Relaxed structures from a DFT study of the etch step (*Si)(*SiF)SiF2 + HF(g) → (*Si)SiF3 + *SiHF (HF breaking the Si-Si chain bond; once the site has reacted with 1 F2) on Si(110), with one F on each top Si atom

They can include metastable forms, forms that only their symmetry keeps from distorting, and reference structures, such as a clean host or a free molecule. Many lattices were held, and may come from another functional. Learned potentials proposed many of the starting structures, and made any amorphous part.

A slab (14 F, 12 H and 60 Si atoms), relaxed in r2SCAN+rVV10 with the first 24 atoms held:
86
Lattice="11.531 0 0 0 10.8715 0 0 0 22.5" pbc="T T F"
H 0 0.874 6
H 3.844 0.874 6
H 7.687 0.874 6
H 1.922 3.203 6
H 5.766 3.203 6
H 9.609 3.203 6
H 0 6.309 6
H 3.844 6.309 6
H 7.687 6.309 6
H 1.922 8.639 6
H 5.766 8.639 6
H 9.609 8.639 6
Si 0 0 7.214
Si 3.844 0 7.214
Si 7.687 0 7.214
Si 1.922 4.077 7.214
Si 5.766 4.077 7.214
Si 9.609 4.077 7.214
Si 0 5.436 7.214
Si 3.844 5.436 7.214
Si 7.687 5.436 7.214
Si 1.922 9.513 7.214
Si 5.766 9.513 7.214
Si 9.609 9.513 7.214
Si 0.007 1.367 9.115
Si 3.842 1.356 9.139
Si 7.687 1.357 9.125
Si 1.927 2.723 9.125
Si 5.767 2.716 9.126
Si 9.607 2.713 9.124
Si 3.846 6.801 9.123
Si 7.685 6.797 9.129
Si 11.525 6.79 9.125
Si 1.914 8.146 9.114
Si 5.766 8.156 9.124
Si 9.61 8.158 9.14
Si 0.011 0.019 11.029
Si 1.932 4.091 11.037
Si 5.759 4.077 11.043
Si 9.599 4.078 11.036
Si 3.851 5.437 11.035
Si 7.689 5.438 11.048
Si 11.519 5.424 11.038
Si 1.911 9.494 11.028
Si 5.762 9.521 11.036
Si 7.692 10.867 11.04
Si 9.629 9.538 11.055
Si 3.824 10.846 11.052
Si 0.004 1.432 12.91
Si 5.72 2.646 12.902
Si 7.723 6.866 12.912
Si 1.915 8.084 12.909
Si 3.805 1.279 13.006
Si 7.677 1.35 12.955
Si 1.95 2.739 12.951
Si 9.572 2.752 12.97
Si 3.878 6.765 12.97
Si 11.503 6.774 12.955
Si 5.771 8.169 12.953
Si 9.644 8.232 13.011
Si 0.062 0.079 14.797
Si 1.856 9.437 14.796
Si 7.667 0.015 14.893
Si 1.936 4.1 14.876
Si 9.583 4.085 14.921
Si 0.004 5.409 14.877
Si 3.884 5.433 14.92
Si 5.781 9.504 14.891
Si 9.666 9.671 14.935
Si 3.782 10.718 14.934
Si 5.395 3.622 15.001
Si 8.07 5.895 15.014
F 4.552 2.564 15.844
F 6.797 3.544 15.769
F 6.689 5.974 15.815
F 8.93 6.964 15.83
F 0.153 1.003 16.105
F 1.768 8.511 16.103
F 7.594 0.949 16.196
F 9.582 3.118 16.194
F 1.885 3.181 16.188
F 0.055 6.327 16.191
F 3.879 6.395 16.197
F 5.854 8.565 16.19
F 3.584 0.437 16.41
F 9.863 9.094 16.416

A slab (14 F, 12 H and 60 Si atoms), relaxed in r2SCAN+rVV10 with the first 24 atoms held:
86
Lattice="11.531 0 0 0 10.8715 0 0 0 22.5" pbc="T T F"
H 0 0.874 6
H 3.844 0.874 6
H 7.687 0.874 6
H 1.922 3.203 6
H 5.766 3.203 6
H 9.609 3.203 6
H 0 6.309 6
H 3.844 6.309 6
H 7.687 6.309 6
H 1.922 8.639 6
H 5.766 8.639 6
H 9.609 8.639 6
Si 0 0 7.214
Si 3.844 0 7.214
Si 7.687 0 7.214
Si 1.922 4.077 7.214
Si 5.766 4.077 7.214
Si 9.609 4.077 7.214
Si 0 5.436 7.214
Si 3.844 5.436 7.214
Si 7.687 5.436 7.214
Si 1.922 9.513 7.214
Si 5.766 9.513 7.214
Si 9.609 9.513 7.214
Si 3.856 1.367 9.12
Si 7.681 1.359 9.146
Si 11.507 1.389 9.101
Si 1.925 2.708 9.118
Si 9.591 2.731 9.124
Si 0.005 6.787 9.123
Si 3.857 6.789 9.126
Si 7.688 6.778 9.141
Si 1.926 8.146 9.113
Si 5.777 8.15 9.124
Si 9.612 8.137 9.112
Si 5.764 2.738 9.159
Si 1.888 9.608 10.945
Si 3.866 0.001 11.026
Si 11.497 0.039 11.002
Si 1.937 4.067 11.03
Si 0.011 5.405 11.027
Si 5.79 9.514 11.037
Si 9.616 9.49 11.02
Si 5.768 4.058 11.129
Si 9.607 4.063 11.06
Si 3.836 5.446 11.058
Si 7.683 5.414 11.069
Si 7.716 10.857 11.068
Si 3.671 7.02 12.808
Si 0.031 1.353 12.949
Si 1.972 2.696 12.941
Si 0.011 6.786 12.916
Si 5.745 8.149 12.944
Si 9.591 8.076 12.898
Si 1.787 8.33 12.859
Si 3.89 1.325 12.965
Si 5.846 2.635 13.036
Si 9.635 2.705 12.986
Si 7.654 6.727 13.013
Si 7.755 1.263 13.051
F 5.116 5.262 14.3
Si 3.598 5.736 14.723
Si 1.997 4.06 14.849
Si 0.111 5.436 14.843
Si 9.701 9.385 14.814
Si 9.752 4.09 14.895
Si 5.78 9.467 14.891
Si 1.926 9.562 14.866
Si 3.885 10.844 14.889
Si 11.527 10.859 14.868
Si 7.818 5.383 14.979
Si 7.784 10.675 14.967
Si 6.252 3.628 15.156
F 7.079 2.477 15.903
F 4.993 3.74 16.145
F 3.789 6.459 16.115
F 9.794 8.419 16.094
F 1.92 8.51 16.08
F 3.92 0.946 16.167
F 11.448 0.93 16.162
F 2.036 3.166 16.173
F 9.823 3.167 16.206
F 0.149 6.34 16.168
F 7.782 6.378 16.235
F 5.732 8.482 16.158
F 7.969 0.331 16.469

A slab (14 F, 12 H and 60 Si atoms), relaxed in r2SCAN+rVV10 with the first 24 atoms held:
86
Lattice="11.531 0 0 0 10.8715 0 0 0 25" pbc="T T F"
H 0 0.874 6
H 3.844 0.874 6
H 7.687 0.874 6
H 1.922 3.203 6
H 5.766 3.203 6
H 9.609 3.203 6
H 0 6.309 6
H 3.844 6.309 6
H 7.687 6.309 6
H 1.922 8.639 6
H 5.766 8.639 6
H 9.609 8.639 6
Si 0 0 7.214
Si 3.844 0 7.214
Si 7.687 0 7.214
Si 1.922 4.077 7.214
Si 5.766 4.077 7.214
Si 9.609 4.077 7.214
Si 0 5.436 7.214
Si 3.844 5.436 7.214
Si 7.687 5.436 7.214
Si 1.922 9.513 7.214
Si 5.766 9.513 7.214
Si 9.609 9.513 7.214
Si 0.008 1.367 9.115
Si 3.843 1.356 9.139
Si 7.688 1.356 9.124
Si 1.927 2.723 9.125
Si 5.768 2.715 9.126
Si 9.608 2.712 9.124
Si 3.846 6.8 9.123
Si 7.685 6.797 9.128
Si 11.525 6.789 9.125
Si 1.914 8.144 9.114
Si 5.765 8.156 9.124
Si 9.611 8.157 9.14
Si 0.012 0.018 11.03
Si 1.933 4.09 11.037
Si 5.761 4.075 11.043
Si 9.6 4.078 11.035
Si 3.853 5.436 11.035
Si 7.69 5.437 11.047
Si 11.52 5.423 11.038
Si 1.911 9.493 11.028
Si 5.762 9.519 11.037
Si 7.693 10.864 11.037
Si 9.63 9.536 11.055
Si 3.824 10.845 11.052
Si 0.006 1.429 12.91
Si 5.721 2.642 12.9
Si 1.95 2.737 12.949
Si 7.725 6.865 12.91
Si 1.918 8.084 12.909
Si 3.805 1.276 13.008
Si 7.679 1.347 12.951
Si 9.574 2.75 12.968
Si 3.88 6.764 12.968
Si 11.505 6.774 12.952
Si 5.773 8.168 12.952
Si 9.646 8.231 13.012
Si 0.066 0.076 14.799
Si 1.861 9.435 14.798
Si 7.671 0.013 14.889
Si 1.934 4.099 14.871
Si 9.584 4.083 14.918
Si 0.003 5.41 14.874
Si 3.884 5.429 14.915
Si 5.784 9.502 14.891
Si 9.67 9.669 14.938
Si 3.786 10.717 14.939
Si 5.395 3.618 14.998
Si 8.071 5.893 15.011
F 4.548 2.559 15.837
F 6.794 3.541 15.77
F 6.69 5.97 15.814
F 8.933 6.961 15.824
F 0.156 0.998 16.109
F 1.77 8.511 16.107
F 7.599 0.951 16.188
F 9.584 3.113 16.189
F 1.884 3.177 16.181
F 0.055 6.329 16.186
F 3.881 6.394 16.19
F 5.859 8.559 16.187
F 3.59 0.432 16.417
F 9.86 9.096 16.422

A slab (15 F, 13 H and 60 Si atoms), relaxed in r2SCAN+rVV10 with the first 24 atoms held:
88
Lattice="11.531 0 0 0 10.8715 0 0 0 25" pbc="T T F"
H 0 0.874 6
H 3.844 0.874 6
H 7.687 0.874 6
H 1.922 3.203 6
H 5.766 3.203 6
H 9.609 3.203 6
H 0 6.309 6
H 3.844 6.309 6
H 7.687 6.309 6
H 1.922 8.639 6
H 5.766 8.639 6
H 9.609 8.639 6
Si 0 0 7.214
Si 3.844 0 7.214
Si 7.687 0 7.214
Si 1.922 4.077 7.214
Si 5.766 4.077 7.214
Si 9.609 4.077 7.214
Si 0 5.436 7.214
Si 3.844 5.436 7.214
Si 7.687 5.436 7.214
Si 1.922 9.513 7.214
Si 5.766 9.513 7.214
Si 9.609 9.513 7.214
Si 0.01 1.367 9.113
Si 3.843 1.354 9.141
Si 7.685 1.355 9.125
Si 1.928 2.722 9.126
Si 5.767 2.716 9.131
Si 9.607 2.708 9.121
Si 3.846 6.799 9.122
Si 7.685 6.8 9.122
Si 11.528 6.792 9.125
Si 1.918 8.148 9.118
Si 5.764 8.158 9.126
Si 9.612 8.159 9.139
Si 0.016 0.022 11.03
Si 1.935 4.084 11.042
Si 9.6 4.076 11.029
Si 3.853 5.43 11.029
Si 7.691 5.435 11.031
Si 11.521 5.418 11.034
Si 1.915 9.495 11.036
Si 5.754 9.517 11.044
Si 9.63 9.548 11.047
Si 7.684 10.865 11.04
Si 5.763 4.073 11.054
Si 3.825 10.857 11.065
Si 0.01 1.433 12.912
Si 5.739 2.678 12.947
Si 11.499 6.774 12.945
Si 7.735 6.877 12.875
Si 1.921 8.072 12.91
Si 3.823 1.286 13.03
Si 7.676 1.349 12.954
Si 1.956 2.742 12.967
Si 9.573 2.743 12.958
Si 3.874 6.737 12.969
Si 5.765 8.153 12.952
Si 9.649 8.237 12.993
Si 0.062 0.07 14.792
Si 1.852 9.425 14.798
Si 7.671 0.004 14.884
Si 1.883 4.125 14.881
Si 9.531 4.072 14.905
Si 11.472 5.418 14.872
Si 5.791 9.485 14.893
Si 9.668 9.657 14.924
Si 3.787 10.692 14.948
Si 3.834 5.448 14.954
Si 8.021 5.882 14.961
Si 5.337 3.632 15.069
F 4.432 2.482 15.723
F 6.582 5.939 15.662
F 8.82 6.929 15.856
F 6.65 3.519 15.966
F 0.149 0.986 16.109
F 3.846 6.541 16.116
F 1.728 8.514 16.112
F 7.597 0.941 16.185
F 9.537 3.113 16.185
F 1.825 3.184 16.201
F 11.513 6.338 16.184
F 5.898 8.554 16.196
F 3.589 0.371 16.445
F 9.869 9.041 16.389
H 3.276 3.522 17.538
F 3.854 4.244 17.638

A slab (15 F, 13 H and 60 Si atoms), relaxed in r2SCAN+rVV10 with the first 24 atoms held:
88
Lattice="11.531 0 0 0 10.8715 0 0 0 25" pbc="T T F"
H 0 0.874 6
H 3.844 0.874 6
H 7.687 0.874 6
H 1.922 3.203 6
H 5.766 3.203 6
H 9.609 3.203 6
H 0 6.309 6
H 3.844 6.309 6
H 7.687 6.309 6
H 1.922 8.639 6
H 5.766 8.639 6
H 9.609 8.639 6
Si 0 0 7.214
Si 3.844 0 7.214
Si 7.687 0 7.214
Si 1.922 4.077 7.214
Si 5.766 4.077 7.214
Si 9.609 4.077 7.214
Si 0 5.436 7.214
Si 3.844 5.436 7.214
Si 7.687 5.436 7.214
Si 1.922 9.513 7.214
Si 5.766 9.513 7.214
Si 9.609 9.513 7.214
Si 0.008 1.367 9.115
Si 3.844 1.355 9.14
Si 7.687 1.356 9.126
Si 1.928 2.722 9.125
Si 5.768 2.716 9.128
Si 9.607 2.711 9.124
Si 3.846 6.801 9.121
Si 7.685 6.798 9.126
Si 11.526 6.791 9.125
Si 1.915 8.146 9.115
Si 5.766 8.157 9.125
Si 9.611 8.158 9.14
Si 0.013 0.019 11.03
Si 1.933 4.088 11.037
Si 5.762 4.073 11.049
Si 9.6 4.077 11.034
Si 3.853 5.432 11.028
Si 7.69 5.435 11.042
Si 11.52 5.421 11.035
Si 1.913 9.495 11.03
Si 5.76 9.52 11.04
Si 7.69 10.867 11.042
Si 9.629 9.54 11.054
Si 3.824 10.85 11.058
Si 0.006 1.43 12.911
Si 5.723 2.664 12.926
Si 11.503 6.773 12.948
Si 7.729 6.866 12.901
Si 1.918 8.08 12.908
Si 3.813 1.284 13.014
Si 7.672 1.353 12.956
Si 1.952 2.737 12.953
Si 9.573 2.748 12.968
Si 3.879 6.758 12.959
Si 5.773 8.164 12.954
Si 9.647 8.231 13.005
Si 0.065 0.074 14.797
Si 1.861 9.434 14.795
Si 7.672 0.012 14.889
Si 1.92 4.1 14.875
Si 9.576 4.08 14.916
Si 3.87 5.423 14.901
Si 11.522 5.412 14.871
Si 5.785 9.501 14.891
Si 9.669 9.666 14.932
Si 3.786 10.715 14.939
Si 5.386 3.622 15.046
Si 8.064 5.889 14.997
F 4.541 2.511 15.811
F 6.799 3.528 15.785
F 6.668 5.971 15.78
F 8.908 6.955 15.831
F 0.153 0.992 16.111
F 3.863 6.452 16.148
F 1.771 8.514 16.108
F 7.603 0.939 16.196
F 9.578 3.117 16.192
F 1.87 3.178 16.185
F 0.042 6.336 16.183
F 5.858 8.563 16.195
F 3.584 0.399 16.429
F 9.861 9.084 16.413
F 4.955 4.58 17.658
H 4.784 5.493 17.661

A slab (15 F, 13 H and 60 Si atoms), relaxed in r2SCAN+rVV10 with the first 24 atoms held:
88
Lattice="11.531 0 0 0 10.8715 0 0 0 25" pbc="T T F"
H 0 0.874 6
H 3.844 0.874 6
H 7.687 0.874 6
H 1.922 3.203 6
H 5.766 3.203 6
H 9.609 3.203 6
H 0 6.309 6
H 3.844 6.309 6
H 7.687 6.309 6
H 1.922 8.639 6
H 5.766 8.639 6
H 9.609 8.639 6
Si 0 0 7.214
Si 3.844 0 7.214
Si 7.687 0 7.214
Si 1.922 4.077 7.214
Si 5.766 4.077 7.214
Si 9.609 4.077 7.214
Si 0 5.436 7.214
Si 3.844 5.436 7.214
Si 7.687 5.436 7.214
Si 1.922 9.513 7.214
Si 5.766 9.513 7.214
Si 9.609 9.513 7.214
Si 0.013 1.37 9.111
Si 3.845 1.355 9.143
Si 7.683 1.356 9.125
Si 1.931 2.723 9.126
Si 5.767 2.719 9.136
Si 9.608 2.706 9.119
Si 3.846 6.796 9.126
Si 7.683 6.8 9.119
Si 11.527 6.792 9.124
Si 1.918 8.148 9.118
Si 5.761 8.158 9.126
Si 9.611 8.158 9.136
Si 0.018 0.027 11.026
Si 1.932 4.083 11.043
Si 9.6 4.07 11.027
Si 3.852 5.428 11.037
Si 7.695 5.431 11.024
Si 11.52 5.416 11.03
Si 1.915 9.498 11.035
Si 5.752 9.517 11.046
Si 9.633 9.558 11.035
Si 7.682 10.865 11.039
Si 5.764 4.071 11.067
Si 3.825 10.86 11.071
Si 0.002 1.426 12.916
Si 11.504 6.775 12.936
Si 7.768 6.887 12.851
Si 1.923 8.079 12.911
Si 5.781 8.14 12.947
Si 3.812 1.295 13.036
Si 7.671 1.336 12.963
Si 1.939 2.745 12.971
Si 5.735 2.671 12.964
Si 9.564 2.738 12.96
Si 3.875 6.742 12.976
Si 9.667 8.249 12.976
Si 0.058 0.068 14.803
Si 1.856 9.429 14.803
Si 1.846 4.114 14.895
Si 9.512 4.075 14.9
Si 3.801 5.419 14.937
Si 11.448 5.427 14.866
Si 8.002 5.88 14.931
Si 5.787 9.477 14.88
Si 9.674 9.641 14.925
Si 3.791 10.696 14.946
Si 7.675 10.859 14.896
Si 5.324 3.621 15.087
F 6.492 5.932 15.476
F 4.425 2.516 15.809
F 8.7 6.908 15.923
F 6.648 3.549 15.973
F 0.132 0.986 16.116
F 1.758 8.504 16.11
F 7.593 0.931 16.19
F 9.521 3.113 16.175
F 1.791 3.187 16.201
F 3.821 6.439 16.174
F 11.471 6.371 16.161
F 5.845 8.536 16.197
F 9.88 8.983 16.368
F 3.633 0.349 16.452
H 5.738 7.086 17.578
F 6.016 6.418 18.156

A slab (15 F, 13 H and 60 Si atoms), relaxed in r2SCAN+rVV10 with the first 24 atoms held:
88
Lattice="11.531 0 0 0 10.8715 0 0 0 25" pbc="T T F"
H 0 0.874 6
H 3.844 0.874 6
H 7.687 0.874 6
H 1.922 3.203 6
H 5.766 3.203 6
H 9.609 3.203 6
H 0 6.309 6
H 3.844 6.309 6
H 7.687 6.309 6
H 1.922 8.639 6
H 5.766 8.639 6
H 9.609 8.639 6
Si 0 0 7.214
Si 3.844 0 7.214
Si 7.687 0 7.214
Si 1.922 4.077 7.214
Si 5.766 4.077 7.214
Si 9.609 4.077 7.214
Si 0 5.436 7.214
Si 3.844 5.436 7.214
Si 7.687 5.436 7.214
Si 1.922 9.513 7.214
Si 5.766 9.513 7.214
Si 9.609 9.513 7.214
Si 0.013 1.391 9.097
Si 3.85 1.365 9.128
Si 7.677 1.37 9.121
Si 1.941 2.728 9.122
Si 9.601 2.719 9.119
Si 0.004 6.781 9.121
Si 3.849 6.775 9.147
Si 7.669 6.79 9.123
Si 1.922 8.143 9.133
Si 5.754 8.149 9.119
Si 9.612 8.133 9.1
Si 5.764 2.741 9.184
Si 9.647 9.563 10.946
Si 0.018 0.046 10.997
Si 9.58 4.086 11.027
Si 0.004 5.392 11.016
Si 1.901 9.515 11.045
Si 5.749 9.522 11.02
Si 7.689 10.841 11
Si 3.821 10.858 11.029
Si 1.942 4.069 11.051
Si 3.851 5.435 11.097
Si 7.673 5.449 11.054
Si 5.766 4.059 11.184
Si 7.763 6.962 12.847
Si 9.712 8.203 12.813
Si 11.504 1.436 12.89
Si 9.542 2.716 12.927
Si 0.018 6.767 12.896
Si 7.705 1.226 12.965
Si 3.797 1.26 12.995
Si 1.943 2.734 12.982
Si 3.85 6.831 12.985
Si 1.898 8.158 12.968
Si 5.764 8.213 12.956
Si 5.768 2.545 13.065
F 6.261 5.104 14.528
Si 11.455 0.087 14.77
Si 9.538 4.093 14.829
Si 11.458 5.424 14.814
Si 7.786 5.659 14.756
Si 9.679 9.445 14.767
Si 1.876 4.114 14.896
Si 1.745 9.541 14.88
Si 5.725 9.509 14.939
Si 7.76 10.716 14.904
Si 3.712 10.754 14.933
Si 3.436 5.877 15.106
Si 5.79 2.863 15.401
F 2.526 7.024 15.783
F 5.782 1.381 15.976
F 4.458 3.456 16.004
H 4.582 5.81 16.019
F 9.777 8.45 16.021
F 11.428 1.001 16.086
F 7.708 6.444 16.129
F 8.14 0.742 16.186
F 3.416 0.784 16.232
F 1.778 3.182 16.193
F 9.613 3.219 16.164
F 6.994 3.489 16.22
F 11.406 6.303 16.154
F 5.68 8.458 16.158
F 1.416 9.026 16.365

A slab (15 F, 13 H and 60 Si atoms), relaxed in r2SCAN+rVV10 with the first 24 atoms held:
88
Lattice="11.531 0 0 0 10.8715 0 0 0 25" pbc="T T F"
H 0 0.874 6
H 3.844 0.874 6
H 7.687 0.874 6
H 1.922 3.203 6
H 5.766 3.203 6
H 9.609 3.203 6
H 0 6.31 6
H 3.844 6.31 6
H 7.687 6.31 6
H 1.922 8.639 6
H 5.766 8.639 6
H 9.609 8.639 6
Si 0 0 7.214
Si 3.844 0 7.214
Si 7.687 0 7.214
Si 1.922 4.077 7.214
Si 5.766 4.077 7.214
Si 9.609 4.077 7.214
Si 0 5.436 7.214
Si 3.844 5.436 7.214
Si 7.687 5.436 7.214
Si 1.922 9.513 7.214
Si 5.766 9.513 7.214
Si 9.609 9.513 7.214
Si 3.857 1.37 9.13
Si 7.675 1.363 9.13
Si 11.523 1.394 9.094
Si 1.933 2.718 9.118
Si 9.59 2.721 9.118
Si 0.002 6.785 9.121
Si 3.859 6.781 9.125
Si 7.677 6.781 9.136
Si 1.928 8.143 9.11
Si 9.608 8.137 9.117
Si 5.766 8.152 9.126
Si 5.768 2.744 9.195
Si 3.849 0.016 11.048
Si 11.516 0.044 10.989
Si 1.944 4.069 11.036
Si 9.592 4.055 11.049
Si 11.528 5.382 11.007
Si 5.763 9.522 11.034
Si 9.627 9.533 11
Si 1.898 9.58 10.96
Si 7.693 10.853 11.029
Si 3.855 5.436 11.055
Si 7.686 5.427 11.069
Si 5.774 4.058 11.209
Si 1.837 8.198 12.81
Si 0.016 1.381 12.915
Si 11.521 6.767 12.874
Si 3.765 6.925 12.857
Si 7.71 6.873 12.911
Si 9.655 8.169 12.894
Si 7.72 1.235 13.007
Si 3.841 1.296 13.03
Si 1.94 2.716 12.956
Si 9.581 2.689 12.968
Si 5.751 8.196 12.963
Si 5.812 2.608 13.164
H 4.739 4.612 14.138
Si 3.678 5.502 14.667
Si 0.051 0.017 14.809
Si 1.83 4.106 14.847
Si 11.472 5.449 14.808
Si 1.861 9.412 14.779
Si 9.749 9.469 14.838
Si 9.588 4.075 14.869
Si 7.939 5.749 14.947
Si 3.754 10.728 14.927
Si 7.797 10.702 14.932
Si 5.771 9.485 14.952
F 6.437 5.403 15.391
Si 5.864 2.874 15.539
F 5.699 1.357 15.992
F 4.006 6.249 16.032
F 1.812 8.377 16.007
F 0.063 0.937 16.121
F 11.455 6.346 16.136
F 8.388 6.767 16.078
F 3.361 0.701 16.24
F 1.864 3.221 16.178
F 9.791 3.183 16.181
F 5.796 8.453 16.181
F 9.99 8.679 16.21
F 8.094 0.696 16.255
F 7.216 3.249 16.264
F 4.68 3.581 16.306
